Sc2S2Te (P-3m1)

This crystal was modelled from La2S2Te (P-3m1; itself a constructed crystal) by replacing La by Sc.

Method
Structure relaxed by r2SCAN in our DFT code. Also run on that structure: the hybrid HSE06 (VASP).

Computing times, on virtual CPUs of a shared AMD EPYC server
Method | k-points | One run
r2SCAN (our DFT code) | 7×7×4 | 19 s on 1 CPU
r2SCAN+D3(BJ)+SOC (our DFT code) | 7×7×4 | 23 s on 1 CPU
TASK (VASP) | 7×7×4 | not given
r2SCANh (VASP) | 4×4×2 | not given
HSE06 (VASP) | 4×4×2 | not given
One run is the wall time to compute the 5-atom cell from scratch, at fixed geometry with those k-points, plus any analysis of its bands, orbitals and charges, which differs between methods.

Spin-orbit coupling is left out of the properties listed below, though the crystal holds Te. The formation energy's elemental references include the S8 molecule. For the thermal conductivity, force constants were fitted to randomly displaced supercells, with k-meshes of their own, for the phonons' Boltzmann equation with three-phonon, four-phonon and isotope scattering. The crystal is perfect, ordered and at its 0 K volume, and conduction and scattering by electrons are left out. With r2SCAN or PBEsol, half of about 90 measured crystals came within a fifth and nine in ten within a factor of 2, not counting the softest and most anharmonic, for which no value is given. Heat that tunnels between modes is added, by Wigner's formula. Where vibrations are sensitive to thermal motion, as here, PBEsol has typically come out a sixth too low. A random alloy can conduct several times less than an ordered one, and tens of times less if its masses differ widely. A learned potential lacks long-range dipole forces, and is typically 10 to 25% from DFT.

Properties
Band gap (eV): r2SCAN gives 1.04, HSE06 gives 1.64
Formation energy (eV/atom): r2SCAN gives −1.849
Volume per atom (Å³): r2SCAN gives 22.94
Mean lattice thermal conductivity at 300 K (W/(m K)): r2SCAN gives 1.71

In r2SCAN the gap is indirect; the valence edge is mainly S p and Te p; the conduction edge is mainly Sc d. The machine-learned potential PET-OMat-S disagrees on the mean lattice thermal conductivity at 300 K, giving 1.26 W/(m K).

Stability
At 0 K, r2SCAN finds no imaginary vibration at the zone centre.

Structure
The crystal is trigonal (P-3m1). Its primitive cell in extended XYZ format, in Å:
5
Lattice="4.2283 0 0 -2.1141 3.6618 0 0 0 7.4072" pbc="T T T"
S 0 2.441 4.695
S 2.114 1.221 2.713
Te 0 0 0
Sc 0 2.441 2.012
Sc 2.114 1.221 5.396